Relaxed structures from a DFT study of the reaction Te (adatom) + Ge (top layer) → Te (top layer) + Ge (adatom) (incorporation of an adatom) on clean Ge(001)-2×1

They can include metastable forms and reference structures, such as a clean host or a free molecule. Learned potentials proposed many of the starting structures, and made any amorphous part.

A slab (Ge112H32Te), relaxed in r2SCAN+rVV10 with the first 64 atoms held:
145
Lattice="16.001 0 0 0 16.001 0 0 0 25" pbc="T T F"
H 2 0.829 6
H 6 0.829 6
H 10.001 0.829 6
H 14.001 0.829 6
H 2 3.171 6
H 6 3.171 6
H 10.001 3.171 6
H 14.001 3.171 6
H 2 4.829 6
H 6 4.829 6
H 10.001 4.829 6
H 14.001 4.829 6
H 2 7.171 6
H 6 7.171 6
H 10.001 7.171 6
H 14.001 7.171 6
H 2 8.83 6
H 6 8.83 6
H 10.001 8.83 6
H 14.001 8.83 6
H 2 11.172 6
H 6 11.172 6
H 10.001 11.172 6
H 14.001 11.172 6
H 2 12.83 6
H 6 12.83 6
H 10.001 12.83 6
H 14.001 12.83 6
H 2 15.172 6
H 6 15.172 6
H 10.001 15.172 6
H 14.001 15.172 6
Ge 2 2 7
Ge 6 2 7
Ge 10.001 2 7
Ge 14.001 2 7
Ge 2 6 7
Ge 6 6 7
Ge 10.001 6 7
Ge 14.001 6 7
Ge 2 10.001 7
Ge 6 10.001 7
Ge 10.001 10.001 7
Ge 14.001 10.001 7
Ge 2 14.001 7
Ge 6 14.001 7
Ge 10.001 14.001 7
Ge 14.001 14.001 7
Ge 0 2 8.414
Ge 4 2 8.414
Ge 8.001 2 8.414
Ge 12.001 2 8.414
Ge 0 6 8.414
Ge 4 6 8.414
Ge 8.001 6 8.414
Ge 12.001 6 8.414
Ge 0 10.001 8.414
Ge 4 10.001 8.414
Ge 8.001 10.001 8.414
Ge 12.001 10.001 8.414
Ge 0 14.001 8.414
Ge 4 14.001 8.414
Ge 8.001 14.001 8.414
Ge 12.001 14.001 8.414
Ge 4.007 0 9.827
Ge 15.928 -0.001 9.82
Ge 4.065 4.001 9.826
Ge 8.012 3.994 9.814
Ge 12.077 4 9.823
Ge 4.017 7.999 9.824
Ge 7.938 7.997 9.826
Ge 12.015 8 9.826
Ge 15.942 7.991 9.833
Ge 4.054 12.002 9.823
Ge 7.98 11.998 9.826
Ge 12.047 12 9.823
Ge 15.959 12.014 9.806
Ge 7.934 15.997 9.822
Ge 12.006 15.999 9.821
Ge 0.022 4.019 9.851
Ge 1.954 0.039 11.141
Ge 10.048 3.997 11.149
Ge 9.97 7.996 11.147
Ge 1.996 12.072 11.104
Ge 9.963 15.995 11.143
Ge 2.076 4.095 11.216
Ge 1.982 8.048 11.157
Ge 10.021 11.988 11.155
Ge 6.052 3.951 11.293
Ge 14.046 4.002 11.33
Ge 5.968 7.981 11.333
Ge 13.972 7.998 11.333
Ge 6.022 11.974 11.328
Ge 14.015 12.004 11.319
Ge 5.967 15.974 11.326
Ge 13.96 15.997 11.322
Ge 1.987 2.044 12.526
Ge 9.997 1.993 12.533
Ge 10.02 5.999 12.539
Ge 1.955 10.09 12.459
Ge 1.988 14.043 12.541
Ge 9.991 13.996 12.534
Ge 9.98 9.986 12.554
Ge 6.051 5.933 12.737
Ge 2.048 6.125 12.672
Ge 6 1.967 12.782
Ge 13.986 1.994 12.779
Ge 14.016 5.996 12.795
Ge 5.985 9.976 12.798
Ge 13.991 10.009 12.776
Ge 5.995 13.971 12.788
Ge 13.986 13.999 12.783
Ge 3.828 10.149 13.995
Ge 8.082 1.842 14.13
Ge 0.061 1.851 14.116
Ge 3.895 2.017 14.092
Ge 11.907 2.12 14.128
Ge 11.931 5.875 14.137
Ge 8.096 6.097 14.116
Ge 0.078 9.873 14.092
Ge 11.914 10.119 14.128
Ge 3.914 13.798 14.136
Ge 11.904 13.864 14.126
Ge 0.068 14.123 14.127
Ge 8.081 14.1 14.127
Ge 4.078 5.657 14.225
Ge 0.083 6.126 14.18
Ge 8.059 9.837 14.155
Ge 0.963 3.956 14.914
Ge 8.991 3.969 14.907
Ge 11.017 7.997 14.927
Ge 0.975 11.996 14.903
Ge 8.978 11.968 14.916
Ge 2.995 15.909 14.891
Ge 11.008 15.991 14.914
Ge 2.993 8.155 15.118
Ge 11.38 3.993 15.739
Ge 3.365 11.931 15.731
Ge 11.37 11.99 15.736
Ge 0.609 15.988 15.733
Ge 8.617 15.974 15.742
Ge 3.346 3.815 15.774
Ge 0.542 8.027 15.781
Ge 8.588 7.957 15.755
Te 4.994 7.142 16.307

A slab (Ge112H32Te), relaxed in r2SCAN+rVV10 with the first 64 atoms held:
145
Lattice="16.001 0 0 0 16.001 0 0 0 25" pbc="T T F"
H 2 0.829 6
H 6 0.829 6
H 10.001 0.829 6
H 14.001 0.829 6
H 2 3.171 6
H 6 3.171 6
H 10.001 3.171 6
H 14.001 3.171 6
H 2 4.829 6
H 6 4.829 6
H 10.001 4.829 6
H 14.001 4.829 6
H 2 7.171 6
H 6 7.171 6
H 10.001 7.171 6
H 14.001 7.171 6
H 2 8.83 6
H 6 8.83 6
H 10.001 8.83 6
H 14.001 8.83 6
H 2 11.172 6
H 6 11.172 6
H 10.001 11.172 6
H 14.001 11.172 6
H 2 12.83 6
H 6 12.83 6
H 10.001 12.83 6
H 14.001 12.83 6
H 2 15.172 6
H 6 15.172 6
H 10.001 15.172 6
H 14.001 15.172 6
Ge 2 2 7
Ge 6 2 7
Ge 10.001 2 7
Ge 14.001 2 7
Ge 2 6 7
Ge 6 6 7
Ge 10.001 6 7
Ge 14.001 6 7
Ge 2 10.001 7
Ge 6 10.001 7
Ge 10.001 10.001 7
Ge 14.001 10.001 7
Ge 2 14.001 7
Ge 6 14.001 7
Ge 10.001 14.001 7
Ge 14.001 14.001 7
Ge 0 2 8.414
Ge 4 2 8.414
Ge 8.001 2 8.414
Ge 12.001 2 8.414
Ge 0 6 8.414
Ge 4 6 8.414
Ge 8.001 6 8.414
Ge 12.001 6 8.414
Ge 0 10.001 8.414
Ge 4 10.001 8.414
Ge 8.001 10.001 8.414
Ge 12.001 10.001 8.414
Ge 0 14.001 8.414
Ge 4 14.001 8.414
Ge 8.001 14.001 8.414
Ge 12.001 14.001 8.414
Ge 4.006 -0.001 9.827
Ge 7.933 0.004 9.822
Ge 12.006 0.001 9.821
Ge 15.928 0.002 9.82
Ge 4.053 3.999 9.823
Ge 7.98 4.004 9.826
Ge 12.047 4.001 9.823
Ge 15.959 3.987 9.805
Ge 4.016 8.002 9.824
Ge 7.938 8.005 9.826
Ge 12.015 8 9.826
Ge 15.942 8.01 9.834
Ge 4.065 11.999 9.826
Ge 8.013 12.008 9.814
Ge 12.078 12.001 9.823
Ge 0.023 11.983 9.85
Ge 9.963 0.005 11.143
Ge 1.996 3.928 11.105
Ge 9.969 8.003 11.147
Ge 10.049 12.005 11.149
Ge 1.953 15.96 11.141
Ge 10.02 4.013 11.154
Ge 1.982 7.952 11.158
Ge 2.076 11.904 11.217
Ge 5.967 0.028 11.326
Ge 13.959 0.004 11.322
Ge 6.021 4.028 11.329
Ge 14.014 3.998 11.319
Ge 5.968 8.021 11.333
Ge 13.972 8.004 11.333
Ge 14.047 11.999 11.33
Ge 6.053 12.05 11.293
Ge 1.988 1.955 12.541
Ge 9.991 2.005 12.529
Ge 1.954 5.909 12.461
Ge 10.02 10.002 12.535
Ge 1.988 13.954 12.527
Ge 9.996 14.008 12.538
Ge 9.98 6.013 12.556
Ge 2.051 9.875 12.673
Ge 6.053 10.068 12.739
Ge 5.995 2.031 12.79
Ge 13.986 2.003 12.784
Ge 5.985 6.026 12.797
Ge 13.991 5.993 12.775
Ge 14.017 10.006 12.797
Ge 6 14.035 12.78
Ge 13.986 14.008 12.777
Ge 3.828 5.855 13.994
Ge 0.068 1.878 14.126
Ge 8.084 1.9 14.124
Ge 11.902 2.138 14.123
Ge 3.914 2.207 14.138
Ge 11.915 5.884 14.129
Ge 0.076 6.127 14.094
Ge 8.099 9.904 14.115
Ge 11.93 10.129 14.134
Ge 11.91 13.882 14.13
Ge 3.895 13.99 14.09
Ge 0.06 14.15 14.115
Ge 8.079 14.159 14.132
Ge 8.057 6.165 14.158
Ge 0.086 9.872 14.178
Ge 4.079 10.35 14.226
Ge 11.008 0.01 14.913
Ge 2.994 0.097 14.89
Ge 0.976 4.005 14.903
Ge 8.977 4.034 14.915
Ge 11.016 8.007 14.925
Ge 0.963 12.045 14.911
Ge 8.991 12.033 14.907
Ge 2.989 7.846 15.118
Ge 0.608 0.013 15.733
Ge 8.616 0.028 15.741
Ge 11.37 4.012 15.735
Ge 3.364 4.076 15.731
Ge 11.379 12.009 15.739
Ge 0.542 7.972 15.784
Ge 8.59 8.047 15.755
Ge 3.346 12.193 15.774
Te 4.982 8.867 16.316

A slab (Ge112H32Te), relaxed in r2SCAN+rVV10 with the first 64 atoms held:
145
Lattice="16.001 0 0 0 16.001 0 0 0 25" pbc="T T F"
H 2 0.829 6
H 6 0.829 6
H 10.001 0.829 6
H 14.001 0.829 6
H 2 3.171 6
H 6 3.171 6
H 10.001 3.171 6
H 14.001 3.171 6
H 2 4.829 6
H 6 4.829 6
H 10.001 4.829 6
H 14.001 4.829 6
H 2 7.171 6
H 6 7.171 6
H 10.001 7.171 6
H 14.001 7.171 6
H 2 8.83 6
H 6 8.83 6
H 10.001 8.83 6
H 14.001 8.83 6
H 2 11.172 6
H 6 11.172 6
H 10.001 11.172 6
H 14.001 11.172 6
H 2 12.83 6
H 6 12.83 6
H 10.001 12.83 6
H 14.001 12.83 6
H 2 15.172 6
H 6 15.172 6
H 10.001 15.172 6
H 14.001 15.172 6
Ge 2 2 7
Ge 6 2 7
Ge 10.001 2 7
Ge 14.001 2 7
Ge 2 6 7
Ge 6 6 7
Ge 10.001 6 7
Ge 14.001 6 7
Ge 2 10.001 7
Ge 6 10.001 7
Ge 10.001 10.001 7
Ge 14.001 10.001 7
Ge 2 14.001 7
Ge 6 14.001 7
Ge 10.001 14.001 7
Ge 14.001 14.001 7
Ge 0 2 8.414
Ge 4 2 8.414
Ge 8.001 2 8.414
Ge 12.001 2 8.414
Ge 0 6 8.414
Ge 4 6 8.414
Ge 8.001 6 8.414
Ge 12.001 6 8.414
Ge 0 10.001 8.414
Ge 4 10.001 8.414
Ge 8.001 10.001 8.414
Ge 12.001 10.001 8.414
Ge 0 14.001 8.414
Ge 4 14.001 8.414
Ge 8.001 14.001 8.414
Ge 12.001 14.001 8.414
Ge 4.053 0.008 9.81
Ge 7.993 0 9.823
Ge 12.069 0.003 9.82
Ge 15.99 0.003 9.82
Ge 4.026 3.995 9.837
Ge 7.957 4 9.838
Ge 12.009 3.995 9.833
Ge 15.939 4.001 9.824
Ge 4.057 8.001 9.827
Ge 7.979 8.006 9.826
Ge 12.046 8.008 9.834
Ge 15.978 8.001 9.825
Ge 3.993 11.99 9.806
Ge 7.955 11.999 9.822
Ge 12.028 11.998 9.814
Ge 15.94 11.999 9.819
Ge 2.033 0.003 11.14
Ge 10.041 0.044 11.145
Ge 1.97 3.999 11.146
Ge 2.023 7.998 11.144
Ge 1.964 12 11.148
Ge 9.996 12.004 11.144
Ge 9.98 3.988 11.188
Ge 10.008 8.018 11.166
Ge 6.016 0.027 11.297
Ge 14.039 0.014 11.322
Ge 13.971 4.003 11.328
Ge 6.026 7.987 11.336
Ge 14.018 7.999 11.331
Ge 5.955 11.97 11.277
Ge 13.977 12.003 11.323
Ge 5.993 3.973 11.353
Ge 2.001 1.998 12.539
Ge 1.99 6 12.535
Ge 9.998 6.019 12.536
Ge 1.982 9.997 12.535
Ge 2.019 14.004 12.529
Ge 10.104 14.024 12.488
Ge 9.969 1.99 12.599
Ge 9.979 10.034 12.562
Ge 5.94 13.986 12.663
Ge 6.039 1.973 12.843
Ge 13.986 2.008 12.791
Ge 5.984 5.986 12.803
Ge 13.972 6.002 12.794
Ge 5.948 10 12.786
Ge 13.985 10.003 12.786
Ge 14.03 14.01 12.768
Ge 8.075 13.946 13.84
Ge 3.921 1.857 14.129
Ge 0.079 2.129 14.124
Ge 8.117 5.788 14.065
Ge 0.067 5.869 14.124
Ge 3.897 6.118 14.136
Ge 11.878 6.14 14.14
Ge 3.885 9.862 14.139
Ge 11.89 9.871 14.136
Ge 0.07 10.134 14.133
Ge 8.062 10.151 14.091
Ge 0.106 13.883 14.113
Ge 3.94 14.125 14.122
Ge 11.966 14.206 14.126
Ge 11.915 1.857 14.151
Ge 8.121 1.976 14.231
Ge 0.998 0.008 14.916
Ge 3.007 3.982 14.917
Ge 10.995 3.987 14.894
Ge 0.965 7.998 14.915
Ge 3.018 12.006 14.91
Ge 11.118 12.06 14.88
Ge 8.91 15.876 15.393
Ge 8.694 12.122 15.518
Te 8.546 7.981 15.592
Ge 0.615 3.998 15.736
Ge 8.629 3.966 15.728
Ge 0.624 12.015 15.734
Ge 3.4 15.989 15.744
Ge 11.445 -0.002 15.79
Ge 3.358 7.989 15.752
Ge 11.374 8.007 15.795
Ge 7.335 14.189 16.289

A slab (Ge112H32Te), relaxed in r2SCAN+rVV10 with the first 64 atoms held:
145
Lattice="16.001 0 0 0 16.001 0 0 0 25" pbc="T T F"
H 2 0.829 6
H 6 0.829 6
H 10.001 0.829 6
H 14.001 0.829 6
H 2 3.171 6
H 6 3.171 6
H 10.001 3.171 6
H 14.001 3.171 6
H 2 4.829 6
H 6 4.829 6
H 10.001 4.829 6
H 14.001 4.829 6
H 2 7.171 6
H 6 7.171 6
H 10.001 7.171 6
H 14.001 7.171 6
H 2 8.83 6
H 6 8.83 6
H 10.001 8.83 6
H 14.001 8.83 6
H 2 11.172 6
H 6 11.172 6
H 10.001 11.172 6
H 14.001 11.172 6
H 2 12.83 6
H 6 12.83 6
H 10.001 12.83 6
H 14.001 12.83 6
H 2 15.172 6
H 6 15.172 6
H 10.001 15.172 6
H 14.001 15.172 6
Ge 2 2 7
Ge 6 2 7
Ge 10.001 2 7
Ge 14.001 2 7
Ge 2 6 7
Ge 6 6 7
Ge 10.001 6 7
Ge 14.001 6 7
Ge 2 10.001 7
Ge 6 10.001 7
Ge 10.001 10.001 7
Ge 14.001 10.001 7
Ge 2 14.001 7
Ge 6 14.001 7
Ge 10.001 14.001 7
Ge 14.001 14.001 7
Ge 0 2 8.414
Ge 4 2 8.414
Ge 8.001 2 8.414
Ge 12.001 2 8.414
Ge 0 6 8.414
Ge 4 6 8.414
Ge 8.001 6 8.414
Ge 12.001 6 8.414
Ge 0 10.001 8.414
Ge 4 10.001 8.414
Ge 8.001 10.001 8.414
Ge 12.001 10.001 8.414
Ge 0 14.001 8.414
Ge 4 14.001 8.414
Ge 8.001 14.001 8.414
Ge 12.001 14.001 8.414
Ge 4.053 -0.001 9.835
Ge 12.062 0 9.823
Ge 4.015 4.005 9.831
Ge 7.947 4.002 9.831
Ge 12.021 3.997 9.82
Ge 15.95 4.007 9.836
Ge 4.049 8 9.818
Ge 7.998 7.991 9.802
Ge 12.058 7.999 9.816
Ge 15.972 7.995 9.819
Ge 4.01 12 9.824
Ge 7.958 12.009 9.813
Ge 12.015 12.006 9.815
Ge 15.932 12.004 9.822
Ge 7.977 15.996 9.838
Ge 15.998 15.999 9.838
Ge 2.012 8.008 11.139
Ge 10.027 8.001 11.134
Ge 1.96 12.045 11.146
Ge 9.982 11.997 11.147
Ge 10.032 15.998 11.149
Ge 1.981 4.017 11.177
Ge 9.986 4.002 11.15
Ge 2.036 15.985 11.187
Ge 14.029 -0.001 11.328
Ge 5.972 3.989 11.34
Ge 13.972 3.996 11.33
Ge 6.04 7.971 11.278
Ge 14.015 8.001 11.324
Ge 5.992 12.032 11.294
Ge 13.958 12.013 11.321
Ge 6.011 15.975 11.354
Ge 10.004 1.998 12.538
Ge 10.012 6.011 12.517
Ge 1.89 10.02 12.488
Ge 9.983 9.99 12.518
Ge 9.998 13.997 12.538
Ge 2 2.01 12.554
Ge 2.028 6.043 12.574
Ge 2.035 13.992 12.603
Ge 6.038 9.99 12.658
Ge 5.997 1.986 12.802
Ge 14.003 1.997 12.793
Ge 6.009 6.006 12.793
Ge 13.977 5.999 12.784
Ge 13.945 10.008 12.766
Ge 5.954 13.977 12.845
Ge 14.004 14.008 12.793
Ge 3.914 9.967 13.847
Ge 8.09 10.176 14.041
Ge 3.915 1.831 14.15
Ge 11.917 1.862 14.138
Ge 0.087 2.119 14.14
Ge 8.089 2.116 14.127
Ge 8.136 5.819 14.053
Ge 0.072 5.867 14.128
Ge 11.888 6.137 14.131
Ge 11.864 9.871 14.117
Ge 0.015 10.196 14.115
Ge 0.079 13.858 14.142
Ge 8.076 13.863 14.123
Ge 11.913 14.134 14.135
Ge 3.951 6.099 14.187
Ge 3.874 13.976 14.241
Ge 11.005 3.991 14.896
Ge 0.837 8.047 14.898
Ge 10.982 12.011 14.9
Ge 0.987 15.982 14.916
Ge 8.989 15.987 14.925
Ge 3.011 3.958 14.965
Ge 3.084 11.872 15.395
Ge 3.267 8.133 15.499
Te 8.533 8.005 15.557
Ge 0.608 3.999 15.746
Ge 8.621 3.998 15.727
Ge 8.587 11.984 15.727
Ge 11.379 15.997 15.748
Ge 11.37 8.01 15.777
Ge 0.55 11.991 15.779
Ge 3.358 15.955 15.754
Ge 4.637 10.154 16.31

A slab (Ge112H32Te), relaxed in r2SCAN+rVV10 with the first 64 atoms held:
145
Lattice="16.001 0 0 0 16.001 0 0 0 25" pbc="T T F"
H 2 0.829 6
H 6 0.829 6
H 10.001 0.829 6
H 14.001 0.829 6
H 2 3.171 6
H 6 3.171 6
H 10.001 3.171 6
H 14.001 3.171 6
H 2 4.829 6
H 6 4.829 6
H 10.001 4.829 6
H 14.001 4.829 6
H 2 7.171 6
H 6 7.171 6
H 10.001 7.171 6
H 14.001 7.171 6
H 2 8.83 6
H 6 8.83 6
H 10.001 8.83 6
H 14.001 8.83 6
H 2 11.172 6
H 6 11.172 6
H 10.001 11.172 6
H 14.001 11.172 6
H 2 12.83 6
H 6 12.83 6
H 10.001 12.83 6
H 14.001 12.83 6
H 2 15.172 6
H 6 15.172 6
H 10.001 15.172 6
H 14.001 15.172 6
Ge 2 2 7
Ge 6 2 7
Ge 10.001 2 7
Ge 14.001 2 7
Ge 2 6 7
Ge 6 6 7
Ge 10.001 6 7
Ge 14.001 6 7
Ge 2 10.001 7
Ge 6 10.001 7
Ge 10.001 10.001 7
Ge 14.001 10.001 7
Ge 2 14.001 7
Ge 6 14.001 7
Ge 10.001 14.001 7
Ge 14.001 14.001 7
Ge 0 2 8.414
Ge 4 2 8.414
Ge 8.001 2 8.414
Ge 12.001 2 8.414
Ge 0 6 8.414
Ge 4 6 8.414
Ge 8.001 6 8.414
Ge 12.001 6 8.414
Ge 0 10.001 8.414
Ge 4 10.001 8.414
Ge 8.001 10.001 8.414
Ge 12.001 10.001 8.414
Ge 0 14.001 8.414
Ge 4 14.001 8.414
Ge 8.001 14.001 8.414
Ge 12.001 14.001 8.414
Ge 7.937 0.006 9.828
Ge 11.999 0.005 9.828
Ge 15.95 0.01 9.809
Ge 4.054 3.998 9.82
Ge 7.991 3.996 9.832
Ge 12.055 3.994 9.831
Ge 15.973 3.995 9.835
Ge 4.018 8.002 9.825
Ge 7.959 8.01 9.833
Ge 12.026 8.006 9.821
Ge 15.939 8.006 9.83
Ge 0.009 11.991 9.808
Ge 4.062 12.002 9.816
Ge 7.98 11.99 9.824
Ge 12.052 11.997 9.815
Ge 4.018 15.999 9.828
Ge 2.024 3.995 11.146
Ge 1.973 8 11.148
Ge 2.039 12.007 11.149
Ge 10.028 12.007 11.146
Ge 1.967 15.998 11.143
Ge 9.958 0.009 11.166
Ge 10.032 3.941 11.174
Ge 10.001 8.042 11.163
Ge 13.984 0.031 11.288
Ge 6.022 3.979 11.322
Ge 5.984 8.024 11.328
Ge 13.964 8.011 11.346
Ge 6.015 12.023 11.325
Ge 14.044 11.99 11.272
Ge 5.971 15.988 11.337
Ge 14.009 3.967 11.355
Ge 1.996 1.996 12.535
Ge 1.993 5.997 12.531
Ge 10.016 6.004 12.464
Ge 2.001 10.001 12.532
Ge 1.975 14.004 12.546
Ge 9.856 13.996 12.509
Ge 10.046 1.973 12.628
Ge 10.023 10.026 12.587
Ge 14.032 14.001 12.663
Ge 6.002 1.989 12.798
Ge 13.958 1.969 12.849
Ge 5.938 6.004 12.754
Ge 14.009 5.993 12.783
Ge 5.992 10.021 12.792
Ge 14.005 10.035 12.801
Ge 6.02 14 12.82
Ge 11.89 14.009 13.822
Ge 8.091 5.872 13.977
Ge 0.079 1.855 14.128
Ge 3.908 2.12 14.127
Ge 11.886 5.81 14.073
Ge 3.891 5.874 14.144
Ge 0.087 6.121 14.134
Ge 0.093 9.887 14.126
Ge 3.908 10.153 14.14
Ge 8.104 10.312 14.072
Ge 3.907 13.877 14.117
Ge 0.034 14.135 14.128
Ge 8.062 1.718 14.16
Ge 11.936 10.323 14.218
Ge 8.091 13.943 14.184
Ge 11.889 1.946 14.269
Ge 9.026 3.804 14.949
Ge 0.98 3.982 14.916
Ge 3.008 8.02 14.915
Ge 11.307 8.04 14.946
Ge 0.966 12.024 14.918
Ge 2.999 15.994 14.918
Ge 11.088 15.845 15.419
Te 8.67 7.982 15.525
Ge 11.043 12.262 15.538
Ge 3.372 3.988 15.745
Ge 11.398 3.966 15.743
Ge 0.613 8.007 15.738
Ge 3.36 12.028 15.75
Ge 0.597 15.991 15.748
Ge 8.494 12.056 15.802
Ge 8.555 15.854 15.771
Ge 12.646 14.065 16.282

A slab (Ge112H32Te), relaxed in r2SCAN+rVV10 with the first 64 atoms held:
145
Lattice="16.001 0 0 0 16.001 0 0 0 25" pbc="T T F"
H 2 0.829 6
H 6 0.829 6
H 10.001 0.829 6
H 14.001 0.829 6
H 2 3.171 6
H 6 3.171 6
H 10.001 3.171 6
H 14.001 3.171 6
H 2 4.829 6
H 6 4.829 6
H 10.001 4.829 6
H 14.001 4.829 6
H 2 7.171 6
H 6 7.171 6
H 10.001 7.171 6
H 14.001 7.171 6
H 2 8.83 6
H 6 8.83 6
H 10.001 8.83 6
H 14.001 8.83 6
H 2 11.172 6
H 6 11.172 6
H 10.001 11.172 6
H 14.001 11.172 6
H 2 12.83 6
H 6 12.83 6
H 10.001 12.83 6
H 14.001 12.83 6
H 2 15.172 6
H 6 15.172 6
H 10.001 15.172 6
H 14.001 15.172 6
Ge 2 2 7
Ge 6 2 7
Ge 10.001 2 7
Ge 14.001 2 7
Ge 2 6 7
Ge 6 6 7
Ge 10.001 6 7
Ge 14.001 6 7
Ge 2 10.001 7
Ge 6 10.001 7
Ge 10.001 10.001 7
Ge 14.001 10.001 7
Ge 2 14.001 7
Ge 6 14.001 7
Ge 10.001 14.001 7
Ge 14.001 14.001 7
Ge 0 2 8.414
Ge 4 2 8.414
Ge 8.001 2 8.414
Ge 12.001 2 8.414
Ge 0 6 8.414
Ge 4 6 8.414
Ge 8.001 6 8.414
Ge 12.001 6 8.414
Ge 0 10.001 8.414
Ge 4 10.001 8.414
Ge 8.001 10.001 8.414
Ge 12.001 10.001 8.414
Ge 0 14.001 8.414
Ge 4 14.001 8.414
Ge 8.001 14.001 8.414
Ge 12.001 14.001 8.414
Ge 12.052 0.002 9.829
Ge 15.984 -0.001 9.82
Ge 4.008 4.003 9.825
Ge 7.956 4.003 9.83
Ge 12.021 3.998 9.822
Ge 15.933 4.002 9.826
Ge 4.056 8.001 9.822
Ge 7.98 8.002 9.815
Ge 12.065 8.001 9.817
Ge 15.982 7.999 9.829
Ge 4.019 12.001 9.83
Ge 7.953 12.001 9.833
Ge 12.015 12.004 9.826
Ge 15.941 11.998 9.82
Ge 4.051 15.996 9.814
Ge 7.988 15.999 9.823
Ge 2.026 -0.001 11.142
Ge 1.963 4 11.148
Ge 2.029 8.001 11.147
Ge 10.024 7.996 11.118
Ge 1.97 12 11.145
Ge 10.02 0.015 11.162
Ge 9.991 4.002 11.159
Ge 9.983 12.005 11.17
Ge 5.977 3.999 11.318
Ge 13.967 3.997 11.339
Ge 6.026 8.004 11.322
Ge 14.021 7.992 11.336
Ge 5.983 12.004 11.337
Ge 13.975 11.991 11.321
Ge 6.018 15.979 11.303
Ge 14.028 15.991 11.321
Ge 1.987 1.997 12.533
Ge 1.994 6.001 12.538
Ge 10.061 6.014 12.509
Ge 1.997 10.001 12.537
Ge 10.013 9.978 12.519
Ge 2.003 14.001 12.531
Ge 10.028 2.013 12.555
Ge 10.014 14.02 12.56
Ge 5.956 1.977 12.739
Ge 13.994 1.982 12.782
Ge 5.976 6.002 12.784
Ge 13.968 5.998 12.811
Ge 5.989 9.997 12.795
Ge 13.984 9.996 12.786
Ge 6.008 14.006 12.804
Ge 14.006 13.988 12.776
Ge 8.15 5.929 14
Ge 8.13 10.182 14.048
Ge 3.902 1.864 14.122
Ge 11.908 1.915 14.125
Ge 0.072 2.122 14.123
Ge 8.031 2.065 14.059
Ge 0.071 5.867 14.129
Ge 3.905 6.131 14.143
Ge 3.908 9.871 14.137
Ge 11.894 9.856 14.129
Ge 0.075 10.124 14.124
Ge 0.086 13.866 14.119
Ge 3.912 14.133 14.127
Ge 11.945 14.14 14.143
Ge 11.858 6.143 14.153
Ge 8.099 13.903 14.155
Ge 3.005 3.994 14.909
Ge 0.976 7.995 14.914
Ge 3.01 12.004 14.914
Ge 11.02 12.011 14.876
Ge 0.979 15.995 14.911
Ge 9.03 0.024 14.973
Ge 11.45 4.018 15.347
Ge 8.482 3.992 15.507
Te 8.577 8.015 15.588
Ge 0.613 3.992 15.738
Ge 0.618 11.997 15.736
Ge 8.643 11.998 15.719
Ge 3.37 15.999 15.743
Ge 11.435 0.031 15.759
Ge 3.368 8.004 15.752
Ge 11.411 8.01 15.809
Ge 10.101 2.838 16.925
